Relaxed surfaces of LaWN3 (R3c)

Miller indices refer to the conventional cell with roughly a = 5.7 Å, c = 13.8 Å. A slab's termination, or an adsorbate's site, needn't be the most stable one. Unless it was free, the lattice is the bulk crystal's, which may come from another functional.

A (11-20) slab (8 La, 24 N and 8 W atoms), relaxed in r2SCAN with the first 16 atoms held:
40
Lattice="5.6839 0 0 0.0063 8.0359 0 0 0 26.7275" pbc="T T F"
N 2.828 2.001 11.665
W 3.063 0.156 11.944
La 0.199 2.148 11.944
W 3.067 4.174 11.944
La 0.202 6.166 11.944
N 2.831 6.019 12.222
N 1.268 0.186 13.222
N 4.392 3.81 13.227
N 4.11 0.186 13.505
N 1.55 3.81 13.501
N 5.673 6.019 14.505
W 0.221 0.156 14.784
La 3.041 2.148 14.784
W 0.225 4.174 14.784
La 3.044 6.166 14.784
N 5.669 2.001 15.062
N 4.118 0.073 8.118
N 1.857 4.017 8.121
N 0.059 6.041 9.014
La 2.987 6.09 9.041
La 2.946 2.016 9.136
W 5.566 0.05 9.202
N 0.128 2.041 9.211
W 0.417 4.109 9.183
N 1.858 7.889 10.217
N 4.032 4.116 10.327
N 1.219 4.18 10.831
N 4.676 7.995 10.837
N 4.061 4.18 15.897
N 1.834 7.995 15.891
N 1.19 4.116 16.4
N 4.7 7.889 16.51
W 2.725 0.05 17.525
N 2.97 2.041 17.516
W 3.259 4.109 17.545
La 0.104 2.016 17.591
N 2.901 6.041 17.714
La 0.145 6.09 17.687
N 1.276 0.073 18.61
N 4.699 4.017 18.607

A (10-14) slab (16 La, 48 N and 16 W atoms), relaxed in r2SCAN with the first 32 atoms held:
80
Lattice="8.0359 0 0 0 11.3614 0 0 0 27.0077" pbc="T T F"
N 2.005 0.278 11.941
N 6.023 5.402 11.941
N 2.005 5.959 11.941
N 6.023 11.083 11.941
W 0.161 0 12.179
W 4.179 0 12.179
La 2.153 2.84 12.154
La 6.171 2.84 12.154
W 0.161 5.681 12.179
W 4.179 5.681 12.179
La 2.153 8.521 12.154
La 6.171 8.521 12.154
N 4.209 1.562 13.225
N 0.191 4.119 13.225
N 4.209 7.242 13.225
N 0.191 9.8 13.225
N 7.833 1.283 13.504
N 3.815 4.397 13.504
N 7.833 6.964 13.504
N 3.815 10.078 13.504
N 2.008 2.562 14.783
N 6.026 3.119 14.783
N 2.008 8.243 14.783
N 6.026 8.799 14.783
La 2.155 0 14.996
La 6.173 0 14.996
W 0.163 2.84 15.021
W 4.181 2.84 15.021
La 2.155 5.681 14.996
La 6.173 5.681 14.996
W 0.163 8.521 15.021
W 4.181 8.521 15.021
N 3.306 3.938 7.978
N 7.324 7.423 7.978
N 0.853 1.897 8.069
N 4.871 9.464 8.069
N 6.076 3.038 8.786
N 2.058 8.323 8.786
La 1.807 0.119 9.224
W 4.227 3.052 9.221
La 2.264 5.594 9.241
La 6.282 5.767 9.241
W 0.209 8.31 9.221
La 5.825 11.242 9.224
W 7.883 2.722 9.292
W 3.865 8.64 9.292
N 3.806 1.315 9.841
N 7.824 10.046 9.841
N 0.377 4.353 10.099
N 4.395 7.008 10.099
N 7.901 1.467 10.64
N 3.883 9.894 10.64
N 3.859 4.164 10.662
N 7.877 7.197 10.662
N 4.221 1.219 15.908
N 0.203 10.142 15.908
N 0.213 4.501 15.997
N 4.231 6.86 15.997
N 7.893 1.637 16.331
N 3.875 9.725 16.331
N 3.819 4.031 16.423
N 7.837 7.33 16.423
N 2.058 0.177 17.507
N 6.076 11.184 17.507
W 0.136 5.461 17.631
N 6.052 5.461 17.615
N 2.034 5.901 17.615
W 4.154 5.9 17.631
W 4.111 0.074 17.903
W 0.093 11.287 17.903
La 6.226 2.65 18.132
La 2.208 8.711 18.132
La 1.983 2.569 18.222
La 6.001 8.792 18.222
N 4.135 1.687 18.803
N 0.117 9.675 18.803
N 0.12 4.21 18.873
N 4.138 7.152 18.873
N 8.033 1.33 19.036
N 4.015 10.031 19.036
